Relaxed structures from a DFT study of interstitial H in amorphous Ga-Zn oxide (Ga:Zn = 1:2)

They can include metastable forms and reference structures, such as a clean host or a free molecule. Learned potentials proposed many of the starting structures, and made any amorphous part.

A periodic cell (Ga24HO84Zn48, charge +1), relaxed in r2SCAN:
157
Lattice="12.448 0 0 0 12.448 0 0 0 12.448" pbc="T T T"
O 10.775 5.944 0.04
Zn 6.085 10.543 0.042
O 6.497 0.033 0.117
Zn 8.877 2.739 0.13
Zn 12.311 10.514 0.133
O 11.389 12.203 0.248
Ga 8.366 12.259 0.224
Zn 6.428 4.366 0.296
Ga 11.741 4.382 0.267
Ga 8.956 5.796 0.275
Zn 9.354 8.996 0.29
Zn 4.813 7.294 0.488
Zn 11.898 7.392 0.71
O 2.921 12.349 0.733
O 2.961 7.564 0.847
Ga 2.429 1.65 0.87
O 10.702 3.007 0.932
Zn 11.945 1.468 1.032
O 7.089 2.688 1.004
O 4.018 2.563 1.127
O 5.734 9.025 1.14
Zn 5.593 1.345 1.278
O 6.114 6.034 1.271
O 0.635 4.833 1.379
Zn 7.193 7.709 1.474
Zn 2.189 10.699 1.549
O 8.993 12.076 1.901
O 8.785 5.263 2.054
O 8.75 8.581 2.075
O 1.177 2.013 2.226
O 0.292 10.7 2.171
Zn 10.825 11.567 2.29
O 12.321 7.811 2.51
Zn 2.7 6.891 2.667
Zn 10.121 4.089 2.793
Ga 4.963 9.485 2.794
Ga 1.084 3.923 2.906
O 3.494 10.548 2.882
Zn 7.375 2.521 2.952
Zn 4.247 3.322 3.024
Zn 7.013 5.373 2.965
O 6.361 0.839 3.054
O 2.803 4.681 3.157
Zn 7.601 11.783 3.176
O 11.465 0.757 3.294
O 4.424 7.767 3.327
Ga 12.312 9.419 3.42
O 9.171 2.589 3.451
O 6.384 10.375 3.527
O 6.06 3.82 3.7
O 10.564 10.051 3.692
Ga 0.742 1.135 3.843
O 11.795 4.509 3.818
Zn 11.874 6.444 3.809
Ga 9.183 8.608 3.802
Zn 3.449 12.072 4.014
O 3.858 1.726 4.188
O 7.182 6.873 4.199
Ga 10.046 1.326 4.358
O 1.554 6.739 4.373
O 1.141 2.792 4.628
O 10.203 7.238 4.585
O 1.601 12.25 4.654
Zn 5.598 0.99 4.83
Ga 5.488 7.322 4.801
O 8.98 12.357 4.877
Zn 2.842 5.399 4.979
O 0.515 9.402 5.175
O 8.364 9.373 5.267
Zn 6.483 10.277 5.438
Zn 9.841 10.721 5.433
Zn 8.585 6.248 5.45
O 4.686 11.788 5.543
Zn 12.069 3.578 5.562
Zn 6.643 3.684 5.612
O 4.649 5.884 5.558
Zn 2.811 2.413 5.663
O 8.402 4.395 5.728
O 10.801 2.113 5.861
Ga 1.116 7.775 5.853
O 5.41 8.748 5.911
Zn 0.911 11.185 6.11
O 6.804 1.688 6.16
Zn 10.696 7.932 6.451
Zn 8.195 0.418 6.633
O 2.867 4.239 6.583
O 12.215 6.793 6.662
Zn 9.396 3.329 6.917
Zn 3.917 9.267 6.931
Ga 3.647 12.215 6.99
O 8.962 7.25 7.147
O 2.474 7.926 7.057
O 10.331 9.786 7.073
O 7.345 11.107 7.069
O 2.697 1.314 7.235
Ga 4.478 5.089 7.206
O 2.51 10.747 7.234
Zn 8.283 9.135 7.336
O 11.97 12.143 7.281
O 5.743 3.849 7.38
O 12.424 3.259 7.48
Ga 11.425 1.502 7.703
O 9.437 1.469 7.89
Zn 5.929 2.026 7.925
Zn 1.778 3.696 8.048
Zn 11.919 5.355 8.023
O 10.137 4.669 8.122
O 4.963 0.311 8.273
Ga 11.26 10.765 8.329
Ga 6.097 11.268 8.43
O 4.96 9.87 8.481
O 4.073 6.139 8.633
Ga 9.148 6.125 8.585
Ga 2.478 7.061 8.651
O 1.214 5.723 8.965
O 0.027 9.645 9.135
Zn 1.857 10.301 9.127
Zn 3.035 1.13 9.201
O 7.938 9.038 9.308
O 7.551 5.897 9.381
Zn 8.567 1.169 9.565
O 11.773 1.45 9.623
O 6.949 2.238 9.618
O 2.203 2.849 9.699
O 10.573 6.876 9.715
O 10.108 11.332 9.686
O 7.24 11.932 9.757
Zn 7.156 4.135 10.02
O 2.652 8.412 9.976
O 2.246 11.959 9.97
Ga 8.475 10.556 10.115
Zn 4.604 9.075 10.158
Zn 11.752 8.34 10.342
Zn 7.265 7.514 10.43
Ga 0.587 2.459 10.489
Zn 4.585 5.818 10.485
H 10.599 6.325 10.523
Zn 6.038 0.901 10.778
Zn 10.918 0.254 10.9
Ga 1.289 5.454 10.853
O 4.142 1.258 10.972
O 12.396 4.173 10.976
O 5.364 7.525 11.025
O 5.473 4.211 11.069
Zn 3.784 3.24 11.306
O 4.619 10.651 11.288
O 2.961 5.069 11.36
Ga 3.333 11.933 11.43
O 9.103 1.054 11.49
O 0.657 7.136 11.469
O 8.331 4.392 11.705
Ga 2.107 8.268 11.833
O 8.269 10.489 11.968
O 1.006 1.823 12.137
O 8.258 7.416 12.146
O 11.171 8.995 12.132
O 1.692 9.998 12.208

A periodic cell (Ga24HO84Zn48, charge +1), relaxed in HSE06:
157
Lattice="12.448 0 0 0 12.448 0 0 0 12.448" pbc="T T T"
O 10.773 5.94 0.048
Zn 6.082 10.544 0.032
O 6.499 0.035 0.107
Zn 8.878 2.742 0.126
Zn 12.312 10.508 0.145
O 11.404 12.208 0.247
Ga 8.361 12.256 0.216
Zn 6.431 4.37 0.295
Ga 11.742 4.385 0.263
Ga 8.957 5.795 0.282
Zn 9.342 8.996 0.286
Zn 4.825 7.308 0.484
Zn 11.892 7.394 0.712
O 2.908 12.35 0.717
O 2.968 7.549 0.837
Ga 2.429 1.646 0.874
O 10.707 3.011 0.922
Zn 11.957 1.476 1.016
O 7.093 2.691 1.004
O 4.014 2.552 1.131
O 5.742 9.032 1.146
Zn 5.604 1.347 1.277
O 6.118 6.038 1.273
O 0.634 4.818 1.374
Zn 7.196 7.714 1.479
Zn 2.192 10.699 1.542
O 8.99 12.056 1.884
O 8.782 5.256 2.052
O 8.764 8.564 2.078
O 1.174 2.004 2.223
O 0.296 10.694 2.175
Zn 10.829 11.578 2.295
O 12.314 7.812 2.514
Zn 2.713 6.884 2.664
Zn 10.121 4.079 2.789
Ga 4.97 9.489 2.797
Zn 7.379 2.52 2.95
Ga 1.08 3.917 2.901
O 3.509 10.556 2.865
Zn 4.243 3.314 3.032
Zn 7.006 5.372 2.966
O 6.364 0.841 3.054
O 2.793 4.674 3.162
Zn 7.601 11.79 3.169
O 11.463 0.752 3.313
O 4.426 7.776 3.327
Ga 12.316 9.417 3.419
O 9.176 2.582 3.454
O 6.388 10.376 3.528
O 6.063 3.813 3.701
O 10.572 10.048 3.691
Ga 0.741 1.13 3.835
O 11.802 4.507 3.81
Zn 11.882 6.443 3.818
Ga 9.208 8.607 3.797
Zn 3.443 12.055 4.03
O 3.856 1.725 4.196
O 7.163 6.857 4.212
Ga 10.048 1.328 4.367
O 1.556 6.748 4.379
O 1.138 2.78 4.617
O 10.206 7.235 4.585
O 1.597 12.252 4.651
Zn 5.592 0.987 4.829
Ga 5.476 7.317 4.801
O 8.989 12.36 4.883
Zn 2.828 5.394 4.979
O 0.517 9.403 5.171
O 8.379 9.356 5.261
Zn 6.502 10.245 5.434
Zn 9.837 10.715 5.425
Zn 8.573 6.258 5.459
O 4.68 11.79 5.549
Zn 12.071 3.557 5.55
Zn 6.655 3.683 5.617
O 4.626 5.893 5.561
Zn 2.8 2.401 5.666
O 8.405 4.403 5.745
O 10.793 2.114 5.869
Ga 1.12 7.784 5.853
O 5.402 8.743 5.903
Zn 0.919 11.192 6.113
O 6.802 1.685 6.159
Zn 10.693 7.935 6.445
Zn 8.195 0.421 6.627
O 2.858 4.233 6.581
O 12.22 6.805 6.658
Zn 9.406 3.341 6.929
Zn 3.92 9.263 6.938
Ga 3.655 12.212 6.999
O 2.464 7.936 7.066
O 10.334 9.793 7.073
O 7.353 11.1 7.063
O 2.705 1.304 7.239
Ga 4.465 5.085 7.195
O 8.97 7.249 7.156
O 2.514 10.754 7.24
Zn 8.301 9.135 7.347
O 11.969 12.149 7.291
O 5.723 3.847 7.365
O 12.417 3.258 7.477
Ga 11.421 1.505 7.712
O 9.441 1.47 7.895
Zn 5.934 2.03 7.92
Zn 1.767 3.703 8.049
Zn 11.92 5.365 8.014
O 10.143 4.68 8.134
O 4.972 0.306 8.27
Ga 11.255 10.772 8.329
Ga 6.103 11.267 8.415
O 4.972 9.87 8.478
O 4.06 6.131 8.621
Ga 9.154 6.13 8.592
Ga 2.477 7.061 8.65
O 1.211 5.731 8.966
O 0.015 9.657 9.143
Zn 1.843 10.308 9.127
Zn 3.015 1.129 9.202
O 7.944 9.044 9.315
O 7.562 5.897 9.382
Zn 8.563 1.173 9.566
O 11.776 1.456 9.629
O 6.951 2.242 9.613
O 2.193 2.85 9.694
O 10.563 6.885 9.729
O 10.105 11.332 9.686
O 7.241 11.93 9.744
Zn 7.155 4.14 10.033
O 2.651 8.4 9.98
O 2.246 11.957 9.977
Ga 8.474 10.563 10.111
Zn 4.594 9.082 10.154
Zn 7.267 7.511 10.431
Zn 11.748 8.346 10.352
Ga 0.584 2.468 10.492
Zn 4.581 5.824 10.472
H 10.595 6.335 10.531
Zn 6.034 0.896 10.762
Ga 1.284 5.459 10.849
Zn 10.916 0.251 10.901
O 4.141 1.261 10.965
O 12.398 4.179 10.977
O 5.363 7.529 11.018
O 5.471 4.222 11.071
Zn 3.783 3.251 11.298
O 2.955 5.076 11.341
O 4.614 10.654 11.288
Ga 3.342 11.945 11.423
O 9.103 1.05 11.491
O 0.658 7.135 11.471
O 8.331 4.397 11.712
Ga 2.108 8.258 11.835
O 8.265 10.492 11.958
O 1.019 1.846 12.136
O 11.165 8.996 12.142
O 8.257 7.409 12.151
O 1.685 9.977 12.216

A periodic cell (Ga24HO84Zn48, charge -1), relaxed in r2SCAN:
157
Lattice="12.448 0 0 0 12.448 0 0 0 12.448" pbc="T T T"
Zn 8.844 2.704 0.045
O 6.469 0.031 0.099
Zn 6.092 10.494 0.082
Zn 12.317 10.47 0.104
Ga 11.642 4.338 0.188
Ga 8.331 12.255 0.241
Zn 6.448 4.385 0.323
Ga 8.936 5.814 0.338
O 10.768 5.937 0.335
Zn 9.308 8.934 0.265
O 11.327 12.108 0.278
Zn 4.796 7.251 0.528
O 2.949 12.414 0.635
O 0.915 4.664 0.757
Zn 11.953 7.396 0.758
O 2.945 7.578 0.834
Ga 2.348 1.669 0.883
O 10.637 2.962 0.881
O 7.104 2.671 1.008
Zn 11.896 1.421 1.086
O 3.98 2.561 1.09
O 5.704 9.001 1.226
Zn 5.569 1.354 1.263
O 6.06 6.002 1.321
Zn 2.219 10.778 1.441
Zn 7.124 7.693 1.812
O 8.959 12.065 1.916
O 8.677 5.204 2.084
O 8.812 8.549 2.076
O 0.364 10.715 2.13
Zn 10.832 11.518 2.222
O 1.196 2.089 2.296
O 0.228 7.837 2.493
Ga 1.116 4.005 2.55
Zn 10.095 4.047 2.708
Zn 2.398 7.142 2.685
Ga 4.866 9.586 2.809
O 3.487 10.752 2.819
O 6.345 0.841 3.038
O 11.42 0.822 3.009
Zn 7.416 2.49 2.954
Zn 4.181 3.349 3.016
O 2.75 4.743 3.044
O 11.892 4.665 3.043
Zn 6.976 5.277 3.053
Zn 7.56 11.771 3.192
O 4.082 7.983 3.403
Ga 0.069 9.469 3.423
O 6.361 10.35 3.542
O 9.161 2.665 3.689
O 6.016 3.729 3.691
Ga 9.453 8.664 3.715
O 10.733 10.085 3.696
Zn 11.948 6.421 3.8
O 6.839 7.051 3.912
Zn 3.315 12.227 4.021
Ga 0.486 1.328 4.062
O 3.817 1.803 4.239
Ga 10.08 1.231 4.269
O 1.438 6.681 4.502
O 10.351 7.272 4.552
O 1.086 3.013 4.685
Ga 5.171 7.313 4.726
O 1.479 12.379 4.657
Zn 5.56 1.013 4.816
O 8.975 12.279 4.79
Zn 2.62 5.206 4.945
O 8.447 9.244 5.156
O 0.688 9.439 5.166
H 11.032 4.533 5.289
O 8.101 4.901 5.411
Zn 8.106 6.832 5.381
Zn 6.552 10.099 5.41
O 11.398 1.493 5.542
O 4.478 5.804 5.466
Zn 9.851 10.691 5.454
O 4.65 11.804 5.467
Zn 6.658 3.675 5.614
Zn 2.681 2.418 5.719
Zn 12.027 3.407 5.833
O 5.413 8.638 5.947
Ga 1.115 7.801 5.955
O 6.856 1.685 6.106
Zn 0.995 11.228 6.129
Zn 9.708 4.535 6.253
Zn 10.614 7.879 6.485
Zn 8.242 0.405 6.561
O 2.722 4.241 6.683
O 12.215 6.969 6.855
Zn 3.941 9.212 6.996
O 7.383 11.005 7.008
Ga 3.731 12.177 6.995
O 8.799 7.335 7.12
O 2.505 7.877 7.132
O 10.299 9.78 7.1
O 2.766 1.255 7.226
Ga 4.375 5.049 7.155
O 5.66 3.81 7.306
O 2.592 10.713 7.25
Zn 8.314 9.211 7.469
O 12.154 11.94 7.454
O 12.437 2.882 7.621
Ga 11.495 1.26 7.722
O 9.606 1.044 7.797
Zn 5.985 2.017 7.89
O 10.135 4.866 8.04
O 5.087 0.272 8.213
Zn 1.571 3.854 8.205
Ga 11.305 10.612 8.416
Ga 6.166 11.221 8.407
Zn 11.813 5.85 8.48
O 5.035 9.825 8.501
O 4.1 6.108 8.613
Ga 9.121 6.285 8.658
Ga 2.476 6.992 8.734
O 1.224 5.686 9.132
Zn 1.858 10.296 9.136
Zn 2.951 1.186 9.158
O 0.089 9.55 9.246
Zn 8.689 1.124 9.445
O 7.518 5.915 9.394
O 7.884 9.012 9.399
O 7.09 2.228 9.542
O 10.582 7.077 9.455
O 11.718 1.305 9.702
O 7.303 11.905 9.722
O 2.125 2.826 9.766
O 10.16 11.133 9.8
O 2.327 11.956 9.93
Zn 7.247 4.122 10.018
O 2.693 8.386 9.995
Zn 4.619 9.054 10.178
Ga 8.476 10.514 10.187
Zn 4.663 5.763 10.44
Zn 11.68 8.236 10.425
Ga 0.481 2.417 10.497
Zn 7.23 7.478 10.523
Zn 6.141 0.908 10.714
Zn 10.892 0.141 10.945
O 4.242 1.275 10.86
O 12.267 4.151 10.869
O 5.562 4.16 11.059
O 5.334 7.493 11.061
Ga 1.31 5.308 11.246
Zn 3.849 3.206 11.341
O 3.075 5.024 11.339
O 4.645 10.627 11.313
Ga 3.445 12 11.358
O 9.063 1.002 11.457
O 0.669 7.094 11.54
O 8.37 4.411 11.714
Ga 2.105 8.264 11.811
O 8.212 10.464 12.028
O 0.898 1.766 12.166
O 8.19 7.394 12.222
O 11.152 8.949 12.211
O 1.685 9.998 12.158

A periodic cell (Ga24HO84Zn48, charge -1), relaxed in HSE06:
157
Lattice="12.448 0 0 0 12.448 0 0 0 12.448" pbc="T T T"
Zn 8.851 2.708 0.048
O 6.469 0.032 0.089
Zn 6.088 10.495 0.073
Zn 12.318 10.456 0.117
Ga 11.646 4.342 0.193
Ga 8.323 12.255 0.238
Zn 6.463 4.393 0.329
Ga 8.941 5.816 0.349
Zn 9.297 8.927 0.261
O 11.341 12.106 0.28
O 10.771 5.932 0.36
Zn 4.812 7.263 0.524
O 2.932 12.415 0.614
O 0.916 4.663 0.756
Zn 11.961 7.394 0.752
O 2.957 7.576 0.82
Ga 2.341 1.662 0.883
O 10.644 2.967 0.88
O 7.11 2.671 1.008
Zn 11.898 1.423 1.087
O 3.973 2.547 1.082
O 5.71 9.014 1.238
Zn 5.581 1.355 1.262
O 6.069 6.011 1.326
Zn 2.219 10.785 1.436
Zn 7.118 7.7 1.835
O 8.954 12.054 1.904
O 8.673 5.194 2.085
O 8.826 8.515 2.073
O 0.369 10.707 2.135
Zn 10.833 11.523 2.218
O 1.194 2.081 2.294
Ga 1.119 3.991 2.54
O 0.26 7.845 2.487
Zn 10.099 4.046 2.711
Zn 2.379 7.207 2.675
Ga 4.873 9.607 2.815
O 3.509 10.78 2.796
O 6.347 0.844 3.039
O 11.418 0.818 3.009
Zn 7.417 2.493 2.952
Zn 4.179 3.333 3.022
O 11.905 4.655 3.045
O 2.745 4.707 3.054
Zn 6.978 5.287 3.067
Zn 7.562 11.781 3.193
O 4.063 8.021 3.411
Ga 0.069 9.469 3.428
O 6.368 10.354 3.554
O 9.165 2.659 3.691
O 6.02 3.728 3.687
Ga 9.483 8.635 3.7
O 10.734 10.075 3.683
Zn 11.983 6.411 3.795
O 6.805 7.059 3.914
Zn 3.308 12.223 4.034
Ga 0.477 1.318 4.066
O 3.821 1.799 4.248
Ga 10.081 1.227 4.266
O 1.447 6.696 4.509
O 10.405 7.278 4.537
O 1.082 2.987 4.689
Ga 5.137 7.317 4.718
O 1.471 12.375 4.658
Zn 5.56 1.007 4.819
O 8.982 12.274 4.79
Zn 2.612 5.206 4.935
O 8.465 9.193 5.138
O 0.686 9.441 5.166
H 11.013 4.508 5.272
O 8.076 4.94 5.414
Zn 8.037 6.873 5.418
Zn 6.583 10.049 5.409
Zn 9.839 10.668 5.435
O 11.394 1.478 5.535
O 4.46 5.812 5.465
O 4.639 11.809 5.474
Zn 6.654 3.685 5.612
Zn 2.677 2.407 5.723
Zn 12.025 3.383 5.831
O 5.411 8.622 5.947
Ga 1.115 7.81 5.959
O 6.864 1.688 6.102
Zn 1.001 11.233 6.138
Zn 9.688 4.563 6.239
Zn 10.609 7.878 6.462
Zn 8.248 0.408 6.554
O 2.71 4.238 6.677
O 12.217 6.989 6.858
Zn 3.947 9.21 7.004
O 7.401 10.986 7
Ga 3.739 12.177 7.007
Ga 4.356 5.045 7.145
O 8.804 7.34 7.131
O 2.499 7.885 7.139
O 10.3 9.786 7.095
O 2.778 1.251 7.235
O 5.637 3.808 7.288
O 2.598 10.718 7.257
Zn 8.345 9.214 7.509
O 12.151 11.944 7.464
O 12.421 2.878 7.625
Ga 11.489 1.259 7.739
O 9.606 1.043 7.802
Zn 5.995 2.024 7.882
O 10.134 4.876 8.024
O 5.107 0.266 8.201
Zn 1.561 3.852 8.203
Ga 11.298 10.617 8.414
Ga 6.18 11.217 8.388
Zn 11.81 5.869 8.472
O 5.052 9.826 8.496
O 4.086 6.098 8.603
Ga 9.131 6.284 8.661
Ga 2.472 6.989 8.731
O 1.22 5.689 9.128
Zn 1.845 10.302 9.134
Zn 2.921 1.189 9.166
O 0.076 9.562 9.25
Zn 8.688 1.135 9.449
O 7.532 5.913 9.392
O 7.89 9.022 9.419
O 7.091 2.234 9.537
O 10.581 7.074 9.466
O 11.71 1.311 9.715
O 7.305 11.904 9.71
O 2.101 2.825 9.762
O 10.156 11.134 9.797
O 2.328 11.952 9.934
Zn 7.251 4.127 10.035
O 2.694 8.377 9.994
Zn 4.614 9.059 10.171
Ga 8.475 10.527 10.193
Zn 4.653 5.765 10.432
Zn 11.679 8.239 10.429
Ga 0.468 2.425 10.504
Zn 7.232 7.469 10.524
Zn 6.137 0.901 10.694
O 4.241 1.276 10.851
O 12.265 4.157 10.878
Zn 10.888 0.135 10.951
O 5.567 4.176 11.07
O 5.334 7.495 11.052
Ga 1.308 5.305 11.244
O 3.067 5.017 11.325
O 4.641 10.63 11.309
Zn 3.867 3.211 11.364
Ga 3.451 12.006 11.35
O 9.062 0.999 11.462
O 0.677 7.09 11.541
O 8.378 4.416 11.724
Ga 2.11 8.258 11.806
O 8.211 10.469 12.026
O 0.897 1.783 12.17
O 8.198 7.384 12.215
O 11.148 8.944 12.218
O 1.681 9.981 12.164

A periodic cell (Ga24O84Zn48), relaxed in r2SCAN:
156
Lattice="12.448 0 0 0 12.448 0 0 0 12.448" pbc="T T T"
Zn 12.336 10.488 0.048
Zn 6.092 10.564 0.039
O 6.516 0.059 0.068
Zn 8.905 2.737 0.082
O 10.811 5.926 0.226
O 11.371 12.142 0.191
Ga 8.385 12.272 0.173
Zn 6.496 4.396 0.285
Ga 11.769 4.362 0.32
Ga 9 5.807 0.267
Zn 9.355 9.002 0.307
Zn 4.795 7.314 0.485
O 2.96 12.376 0.706
Zn 11.941 7.388 0.751
Ga 2.376 1.643 0.95
O 10.69 2.996 0.948
O 2.95 7.571 0.856
O 7.112 2.688 0.982
Zn 11.916 1.414 1.1
O 3.998 2.564 1.105
O 5.717 9.051 1.138
Zn 5.599 1.356 1.244
O 6.092 6.05 1.257
O 0.705 4.794 1.391
Zn 7.177 7.717 1.474
Zn 2.195 10.719 1.5
O 8.988 12.047 1.856
O 8.727 5.232 2.035
O 8.72 8.608 2.087
O 0.301 10.632 2.108
Zn 10.825 11.456 2.194
O 1.188 2.008 2.33
O 12.324 7.771 2.561
Zn 2.718 6.833 2.665
Zn 10.087 4.087 2.782
Ga 4.92 9.507 2.793
Zn 7.404 2.5 2.927
Ga 1.141 3.9 2.921
Zn 6.975 5.374 2.946
O 3.457 10.583 2.882
O 11.444 0.727 3.007
O 6.369 0.831 3.014
Zn 4.265 3.323 3.032
O 2.864 4.714 3.141
Zn 7.593 11.75 3.124
O 4.416 7.783 3.329
Ga 12.355 9.402 3.41
O 6.348 10.388 3.516
O 9.167 2.6 3.552
O 6.09 3.798 3.696
O 10.595 10.022 3.683
O 11.737 4.487 3.815
Ga 9.206 8.589 3.805
Zn 11.861 6.419 3.881
Zn 3.333 12.121 4.016
Ga 0.508 1.24 4.059
Ga 10.088 1.22 4.204
O 3.865 1.745 4.194
O 7.148 6.837 4.21
O 1.575 6.714 4.377
O 1.205 2.941 4.648
O 10.166 7.205 4.6
O 1.51 12.323 4.675
Zn 5.579 0.944 4.786
Ga 5.461 7.311 4.808
O 8.993 12.311 4.802
Zn 2.811 5.352 5.005
O 0.589 9.416 5.147
O 8.358 9.392 5.233
Zn 8.556 6.2 5.443
Zn 6.476 10.265 5.417
Zn 9.866 10.692 5.425
O 11.405 1.609 5.465
Zn 11.999 3.571 5.541
O 4.631 11.779 5.514
Zn 6.702 3.646 5.593
O 4.621 5.875 5.569
Zn 2.813 2.427 5.681
O 8.472 4.338 5.796
Ga 1.136 7.778 5.832
O 5.404 8.744 5.914
O 6.79 1.662 6.114
Zn 0.935 11.176 6.109
Zn 8.204 0.424 6.521
Zn 10.638 7.871 6.544
O 2.835 4.242 6.647
O 12.213 6.786 6.565
Zn 3.912 9.268 6.94
O 7.352 11.123 7.029
Ga 3.65 12.209 7
O 8.825 7.237 7.092
O 2.471 7.92 7.068
O 10.327 9.765 7.072
O 2.695 1.3 7.222
Zn 9.361 3.456 7.184
Ga 4.467 5.065 7.213
O 5.759 3.843 7.346
Zn 8.249 9.125 7.304
O 2.522 10.739 7.264
O 12.043 12.039 7.345
O 12.303 3.143 7.396
Ga 11.546 1.403 7.602
O 9.556 1.524 7.688
Zn 5.948 2.026 7.893
Zn 1.575 3.787 8.034
O 4.99 0.324 8.244
O 10.146 4.759 8.28
Zn 11.814 5.78 8.264
Ga 11.265 10.691 8.363
Ga 6.113 11.28 8.401
O 4.987 9.877 8.471
O 4.1 6.138 8.639
Ga 9.166 6.279 8.654
Ga 2.507 7.062 8.665
O 1.228 5.733 8.992
Zn 3.017 1.227 9.176
O 10.706 7.175 9.198
Zn 1.83 10.366 9.167
O 7.903 9.05 9.292
O 0.031 9.703 9.298
Zn 8.681 1.125 9.433
O 7.559 5.947 9.414
O 7.088 2.258 9.525
O 11.774 1.425 9.597
O 10.047 11.397 9.605
O 2.107 2.884 9.651
O 7.266 11.964 9.708
Zn 7.228 4.154 10
O 2.673 8.405 9.983
O 2.293 12.029 9.963
Ga 8.464 10.559 10.089
Zn 4.596 9.103 10.155
Zn 11.669 8.248 10.381
Ga 0.557 2.435 10.519
Zn 4.625 5.803 10.479
Zn 7.243 7.548 10.457
Zn 6.119 0.958 10.714
Zn 10.948 0.236 10.869
O 4.215 1.322 10.914
Ga 1.313 5.418 10.89
O 12.404 4.163 11.023
O 5.347 7.542 11.029
O 5.536 4.205 11.058
O 4.65 10.693 11.261
O 9.115 1.062 11.43
Zn 3.852 3.249 11.434
O 3.002 5.048 11.369
Ga 3.408 12.021 11.397
O 0.673 7.101 11.495
O 8.365 4.406 11.697
Ga 2.104 8.256 11.824
O 8.272 10.489 11.941
O 0.966 1.806 12.186
O 8.268 7.421 12.156
O 11.169 8.958 12.161
O 1.719 9.996 12.167

A periodic cell (Ga24HO84Zn48, charge +1), relaxed in r2SCAN:
157
Lattice="12.448 0 0 0 12.448 0 0 0 12.448" pbc="T T T"
Zn 6.066 10.549 0.005
Zn 12.28 10.459 0.008
O 6.477 0.037 0.087
Zn 8.908 2.724 0.13
O 10.81 5.92 0.235
Ga 8.34 12.241 0.198
O 11.428 12.17 0.194
Ga 11.724 4.336 0.287
Zn 6.442 4.364 0.262
Zn 9.362 8.984 0.257
Ga 8.994 5.781 0.362
Zn 4.772 7.307 0.495
O 10.783 2.822 0.567
Zn 11.929 7.416 0.676
O 2.937 12.394 0.666
O 2.931 7.677 0.827
Zn 12.043 1.423 0.931
Ga 2.479 1.694 0.891
O 7.104 2.675 0.958
O 5.747 9.035 1.123
O 4.072 2.556 1.164
O 6.071 6.047 1.231
Zn 5.618 1.335 1.281
O 0.622 4.705 1.416
Zn 7.2 7.717 1.467
Zn 2.192 10.763 1.461
O 9.004 12.042 1.856
O 8.788 8.565 2.059
O 0.308 10.708 2.083
O 1.168 1.924 2.232
O 8.718 5.28 2.153
Zn 10.85 11.582 2.209
O 0.072 7.852 2.463
Zn 2.516 7.331 2.674
Ga 4.984 9.558 2.754
O 3.51 10.614 2.802
Zn 7.441 2.513 2.886
Zn 6.885 5.392 2.919
Ga 1.022 3.834 2.969
O 6.4 0.846 3.058
Zn 4.254 3.262 3.06
Zn 7.648 11.798 3.178
O 9.266 2.536 3.311
O 2.743 4.463 3.262
O 4.355 7.891 3.345
O 11.473 0.638 3.363
Ga 12.375 9.483 3.382
Zn 9.784 4.373 3.506
O 6.422 10.384 3.507
O 6.091 3.78 3.669
Zn 11.954 6.479 3.724
O 10.617 10.051 3.664
Ga 9.265 8.636 3.768
Ga 0.732 1.063 3.855
O 11.761 4.584 3.974
Zn 3.487 12.093 3.999
O 3.881 1.69 4.249
O 7.102 6.882 4.159
Ga 10.07 1.314 4.341
O 1.598 6.817 4.362
O 10.278 7.251 4.563
O 1.641 12.201 4.64
O 1.026 2.714 4.686
Zn 5.649 0.997 4.843
Ga 5.433 7.374 4.782
Zn 2.853 5.405 4.904
O 9.002 12.333 4.85
O 0.585 9.484 5.129
O 8.411 9.348 5.24
O 8.638 4.405 5.378
Zn 8.497 6.339 5.393
Zn 6.519 10.272 5.41
Zn 9.886 10.71 5.421
Zn 6.77 3.699 5.516
O 4.624 5.91 5.505
O 4.739 11.765 5.526
Zn 2.769 2.439 5.661
Zn 12.054 3.626 5.688
Ga 1.261 7.925 5.8
O 10.773 2.126 5.881
O 5.474 8.748 5.949
O 6.925 1.724 6.12
Zn 0.945 11.257 6.157
Zn 10.638 7.904 6.47
Zn 8.231 0.359 6.615
O 2.845 4.256 6.574
O 12.322 6.974 6.659
Zn 9.33 3.285 6.84
Zn 3.983 9.316 6.947
O 2.575 7.939 7.034
Ga 3.679 12.216 6.955
Ga 4.498 5.08 7.138
O 8.901 7.185 7.092
O 10.336 9.765 7.068
O 7.37 11.077 7.053
O 2.659 1.261 7.173
O 5.837 3.896 7.232
O 2.544 10.745 7.244
Zn 8.27 9.119 7.328
O 11.974 12.117 7.318
H 0.069 6.718 7.58
Ga 11.363 1.454 7.733
O 12.228 3.378 7.658
O 9.432 1.352 7.88
Zn 6.003 2.084 7.872
Zn 1.639 3.985 8.043
O 5.011 0.368 8.197
O 9.554 4.336 8.408
Ga 11.276 10.7 8.357
Ga 6.117 11.316 8.403
O 5.015 9.9 8.49
O 4.159 6.124 8.593
Ga 9.091 6.141 8.613
Ga 2.597 7.088 8.643
O 1.269 5.826 8.93
Zn 3 1.195 9.11
Zn 11.353 4.687 9.079
Zn 1.817 10.317 9.143
O 0.023 9.555 9.152
O 10.775 6.612 9.297
O 8.016 9.008 9.308
O 7.469 5.984 9.402
Zn 8.55 1.169 9.548
O 11.758 1.48 9.64
O 6.959 2.268 9.587
O 2.178 2.924 9.583
O 10.129 11.313 9.689
O 7.247 11.931 9.745
O 2.697 8.446 9.947
O 2.229 12.015 9.91
Zn 7.279 4.164 10.009
Ga 8.489 10.557 10.098
Zn 11.645 8.062 10.224
Zn 4.629 9.117 10.162
Zn 4.689 5.828 10.445
Ga 0.636 2.452 10.453
Zn 7.267 7.551 10.489
Zn 6.042 0.951 10.761
O 12.372 4.229 10.85
Ga 1.343 5.495 10.807
Zn 10.875 0.279 10.892
O 4.136 1.313 10.883
O 5.518 4.203 11.021
O 5.35 7.563 11.043
Zn 3.8 3.27 11.199
O 3.004 5.088 11.32
O 4.599 10.7 11.265
Ga 3.329 12.004 11.359
O 9.062 1.016 11.453
O 0.682 7.13 11.456
O 8.354 4.418 11.748
Ga 2.094 8.322 11.77
O 8.246 10.465 11.948
O 11.155 8.924 12.024
O 1.117 1.927 12.106
O 1.683 10.052 12.118
O 8.277 7.387 12.178
